Relaxed structures: P42/mnm TaO2(101) on P-3c1 Mg4Nb2O9(0001)

3 cells of TaO2(101) on 4 of Mg4Nb2O9(0001), with [010] along [11-20]; the film is strained by +3.9% and +3.8% in the plane and −2.8% along its normal. The learned potential PET-MAD placed the film on the substrate, for up to three pairs of terminations. DFT then relaxed up to 6 Å on each side of the interface, with the rest of the substrate held and the rest of the film rigid, and the same atoms of each slab alone.

The interface (48 Mg, 24 Nb, 168 O and 30 Ta atoms), relaxed in r2SCAN+rVV10:
270
Lattice="5.1378 0 0 0 17.798 0 0 0 44.8" pbc="T T F"
Mg 5.136 2.964 6.574
Mg 2.567 7.414 6.574
Mg 5.136 11.863 6.574
Mg 2.567 16.313 6.574
O 1.679 0.129 6.923
O 4.184 1.386 6.92
O 1.841 2.925 6.924
O 4.247 4.578 6.923
O 1.615 5.835 6.92
O 4.41 7.375 6.924
O 1.679 9.028 6.923
O 4.184 10.285 6.92
O 1.841 11.824 6.924
O 4.247 13.477 6.923
O 1.615 14.734 6.92
O 4.41 16.273 6.924
Nb 2.567 4.447 7.737
Nb 5.136 8.896 7.737
Nb 2.567 13.346 7.737
Nb 5.136 17.795 7.737
Mg 2.568 1.481 8.309
Mg 5.137 5.93 8.309
Mg 2.568 10.38 8.309
Mg 5.137 14.829 8.309
O 0.744 1.305 9.236
O 3.324 3.15 9.239
O 1.064 4.442 9.237
O 3.313 5.754 9.236
O 0.755 7.6 9.239
O 3.633 8.891 9.237
O 0.744 10.204 9.236
O 3.324 12.049 9.239
O 1.064 13.341 9.237
O 3.313 14.653 9.236
O 0.755 16.499 9.239
O 3.633 17.79 9.237
Mg 5.137 2.966 10.102
Mg 2.568 7.416 10.102
Mg 5.137 11.865 10.102
Mg 2.568 16.314 10.102
Nb 0 0 10.745
Nb 2.569 4.449 10.745
Nb 0 8.899 10.745
Nb 2.569 13.348 10.745
O 4.391 1.55 11.557
O 1.6 3.028 11.557
O 4.285 4.321 11.557
O 1.822 5.999 11.557
O 4.169 7.477 11.557
O 1.716 8.771 11.557
O 4.391 10.449 11.557
O 1.6 11.927 11.557
O 4.285 13.22 11.557
O 1.822 14.898 11.557
O 4.169 16.376 11.557
O 1.716 17.67 11.557
Mg 2.569 1.483 12.506
Mg 0 5.933 12.506
Mg 2.569 10.382 12.506
Mg 0 14.832 12.506
Mg 0 2.966 12.962
Mg 2.569 7.416 12.962
Mg 0 11.865 12.962
Mg 2.569 16.315 12.962
O 3.422 0.128 13.911
O 0.969 1.422 13.911
O 3.316 2.9 13.911
O 0.853 4.578 13.911
O 3.538 5.871 13.911
O 0.747 7.349 13.911
O 3.422 9.027 13.911
O 0.969 10.321 13.911
O 3.316 11.799 13.911
O 0.853 13.477 13.911
O 3.538 14.77 13.911
O 0.747 16.248 13.911
Nb 0 0 14.71
Nb 2.569 4.449 14.71
Nb 0 8.899 14.71
Nb 2.569 13.348 14.71
Mg 2.569 1.483 15.401
Mg 0 5.933 15.401
Mg 2.569 10.382 15.401
Mg 0 14.832 15.401
O 1.491 0 16.219
O 4.392 1.291 16.219
O 1.823 3.158 16.219
O 4.06 4.449 16.219
O 1.823 5.741 16.219
O 4.392 7.608 16.219
O 1.491 8.899 16.219
O 4.392 10.19 16.219
O 1.823 12.057 16.219
O 4.06 13.348 16.219
O 1.823 14.64 16.219
O 4.392 16.507 16.219
Mg 0 2.966 17.036
Mg 2.569 7.416 17.036
Mg 0 11.865 17.036
Mg 2.569 16.315 17.036
Nb 0 0 17.727
Nb 2.569 4.449 17.727
Nb 0 8.899 17.727
Nb 2.569 13.348 17.727
O 0.747 1.55 18.527
O 3.538 3.028 18.527
O 0.853 4.321 18.527
O 3.316 5.999 18.527
O 0.969 7.477 18.527
O 3.422 8.771 18.527
O 0.747 10.449 18.527
O 3.538 11.927 18.527
O 0.853 13.22 18.527
O 3.316 14.898 18.527
O 0.969 16.376 18.527
O 3.422 17.67 18.527
Mg 2.569 1.483 19.476
Mg 0 5.933 19.476
Mg 2.569 10.382 19.476
Mg 0 14.832 19.476
Mg 0 2.966 19.931
Mg 2.569 7.416 19.931
Mg 0 11.865 19.931
Mg 2.569 16.315 19.931
O 1.716 0.128 20.88
O 4.169 1.422 20.88
O 1.822 2.9 20.88
O 4.285 4.578 20.88
O 1.6 5.871 20.88
O 4.391 7.349 20.88
O 1.716 9.027 20.88
O 4.169 10.321 20.88
O 1.822 11.799 20.88
O 4.285 13.477 20.88
O 1.6 14.77 20.88
O 4.391 16.248 20.88
Nb 0.008 0.015 21.674
Nb 2.576 4.431 21.733
Nb 5.103 8.919 21.731
Nb 2.568 13.332 21.695
Mg 0.027 5.944 22.163
Mg 5.078 14.799 22.346
Mg 2.63 1.501 22.358
Mg 2.535 10.375 22.367
O 0.831 1.264 23.106
O 3.285 12.056 23.119
O 3.732 0.034 23.195
O 3.389 3.182 23.201
O 1.078 4.526 23.221
O 3.614 8.911 23.174
O 0.728 10.114 23.229
O 1.021 13.367 23.202
O 3.226 14.673 23.233
O 0.671 16.424 23.213
O 3.51 5.737 23.306
O 0.717 7.492 23.317
Mg 2.548 16.411 23.724
Mg 0.131 2.889 24.031
Mg 2.577 7.421 24.103
Mg 5.014 11.879 24.098
Nb 2.388 13.259 24.726
Nb 0.15 17.752 24.729
Nb 2.648 4.421 24.801
Mg 5.124 6.055 24.755
Nb 5.105 9.012 24.833
O 1.563 11.683 25.211
O 1.93 17.649 25.196
O 4.139 13.287 25.32
O 4.593 1.545 25.375
O 1.723 2.929 25.359
O 1.783 5.916 25.388
O 4.11 7.587 25.398
O 4.261 10.493 25.535
O 4.317 4.574 25.774
Mg 2.806 1.41 26.028
O 1.487 8.699 25.965
O 1.562 14.257 26.149
O 4.606 16.626 26.102
Mg 2.429 10.471 26.406
Mg 4.813 14.662 26.473
O 2.957 12.124 27.636
O 2.868 0.447 27.749
O 3.085 3.261 27.671
O 3.053 6.315 27.669
O 3.313 9.386 27.822
O 3.422 15.126 27.779
Ta 4.128 4.803 27.975
Ta 1.944 7.919 28.096
Ta 1.971 13.864 28.211
Ta 4.169 16.934 28.207
Ta 4.345 10.972 28.446
Ta 1.674 2.104 28.525
O 0.835 9.807 28.549
O 0.269 0.731 28.618
O 0.359 12.714 28.633
O 0.769 15.593 28.582
O 0.62 3.82 28.68
O 0.419 6.889 28.69
O 3.377 4.83 29.834
O 2.905 7.775 29.88
O 2.948 1.868 29.995
O 2.875 13.685 29.975
O 3.321 16.694 29.954
O 3.364 10.762 30.079
Ta 1.801 9.441 30.42
Ta 4.45 6.59 30.49
Ta 1.776 15.4 30.455
Ta 4.402 0.617 30.576
Ta 1.849 3.676 30.568
Ta 4.437 12.525 30.61
O 0.793 5.414 31.118
O 0.32 8.353 31.13
O 0.787 17.181 31.146
O 0.317 2.349 31.199
O 0.833 11.231 31.168
O 0.328 14.281 31.163
O 3.315 6.308 32.241
O 3.308 0.388 32.323
O 2.952 3.392 32.29
O 2.851 9.287 32.262
O 3.302 12.247 32.334
O 2.867 15.269 32.268
Ta 4.39 2.066 32.861
Ta 1.822 5.035 32.864
Ta 4.39 7.998 32.861
Ta 1.822 10.968 32.864
Ta 4.39 13.931 32.861
Ta 1.822 16.901 32.864
O 0.799 0.816 33.542
O 0.271 3.779 33.545
O 0.799 6.749 33.542
O 0.271 9.712 33.545
O 0.799 12.682 33.542
O 0.271 15.644 33.545
O 3.339 2.069 34.632
O 2.872 5.035 34.637
O 3.339 8.002 34.632
O 2.872 10.967 34.637
O 3.339 13.934 34.632
O 2.872 16.9 34.637
Ta 1.902 0.89 35.355
Ta 4.317 3.857 35.358
Ta 1.902 6.823 35.355
Ta 4.317 9.79 35.358
Ta 1.902 12.756 35.355
Ta 4.317 15.723 35.358
O 0.686 2.537 35.865
O 0.388 5.507 35.866
O 0.686 8.47 35.865
O 0.388 11.44 35.866
O 0.686 14.403 35.865
O 0.388 17.373 35.866
O 2.957 0.636 37.146
O 2.957 6.569 37.146
O 2.957 12.501 37.146
O 3.264 3.603 37.159
O 3.264 9.536 37.159
O 3.264 15.469 37.159
Ta 1.659 2.262 37.574
Ta 4.558 5.225 37.575
Ta 1.659 8.194 37.574
Ta 4.558 11.157 37.575
Ta 1.659 14.127 37.574
Ta 4.558 17.09 37.575
O 0.477 0.983 38.238
O 0.616 3.952 38.233
O 0.477 6.916 38.238
O 0.616 9.885 38.233
O 0.477 12.849 38.238
O 0.616 15.818 38.233

The strained slab of P42/mnm TaO2(101) alone (60 O and 30 Ta atoms), relaxed in r2SCAN+rVV10:
90
Lattice="5.1378 0 0 0 17.798 0 0 0 24" pbc="T T F"
O 2.998 0.562 6.663
O 3.151 3.529 6.662
O 2.998 6.495 6.663
O 3.151 9.462 6.662
O 2.998 12.428 6.663
O 3.151 15.395 6.662
Ta 1.963 2.176 7.351
Ta 4.181 5.141 7.35
Ta 1.963 8.108 7.351
Ta 4.181 11.073 7.35
Ta 1.963 14.041 7.351
Ta 4.181 17.006 7.35
O 0.364 0.869 7.721
O 0.646 3.836 7.72
O 0.364 6.801 7.721
O 0.646 9.769 7.72
O 0.364 12.735 7.721
O 0.646 15.701 7.72
O 2.878 1.97 9.027
O 3.271 4.937 9.027
O 2.878 7.902 9.027
O 3.271 10.869 9.027
O 2.878 13.835 9.026
O 3.271 16.802 9.027
Ta 4.426 0.7 9.6
Ta 1.722 3.666 9.598
Ta 4.426 6.633 9.6
Ta 1.722 9.598 9.599
Ta 4.426 12.566 9.601
Ta 1.722 15.531 9.598
O 0.303 2.44 10.254
O 0.707 5.405 10.257
O 0.303 8.373 10.254
O 0.707 11.338 10.257
O 0.303 14.305 10.254
O 0.707 17.27 10.257
O 3.284 0.494 11.362
O 2.86 3.463 11.362
O 3.284 6.427 11.362
O 2.86 9.396 11.362
O 3.284 12.359 11.362
O 2.86 15.328 11.362
Ta 4.358 2.147 11.944
Ta 1.789 5.117 11.948
Ta 4.358 8.08 11.944
Ta 1.789 11.049 11.948
Ta 4.358 14.013 11.944
Ta 1.789 16.982 11.948
O 0.767 0.898 12.625
O 0.239 3.861 12.628
O 0.767 6.83 12.625
O 0.239 9.793 12.628
O 0.767 12.763 12.625
O 0.239 15.726 12.628
O 3.307 2.151 13.715
O 2.84 5.116 13.72
O 3.307 8.083 13.715
O 2.84 11.049 13.72
O 3.307 14.016 13.715
O 2.84 16.981 13.72
Ta 1.869 0.972 14.438
Ta 4.284 3.939 14.441
Ta 1.869 6.905 14.438
Ta 4.284 9.872 14.441
Ta 1.869 12.837 14.438
Ta 4.284 15.804 14.441
O 0.653 2.619 14.948
O 0.356 5.589 14.949
O 0.653 8.552 14.948
O 0.356 11.522 14.949
O 0.653 14.484 14.948
O 0.356 17.454 14.949
O 2.924 0.718 16.229
O 3.232 3.685 16.242
O 2.924 6.65 16.229
O 3.232 9.617 16.242
O 2.924 12.583 16.229
O 3.232 15.55 16.242
Ta 1.627 2.343 16.657
Ta 4.526 5.306 16.658
Ta 1.627 8.276 16.657
Ta 4.526 11.239 16.658
Ta 1.627 14.208 16.657
Ta 4.526 17.172 16.658
O 0.444 1.065 17.321
O 0.584 4.034 17.316
O 0.444 6.998 17.321
O 0.584 9.966 17.316
O 0.444 12.93 17.321
O 0.584 15.899 17.316
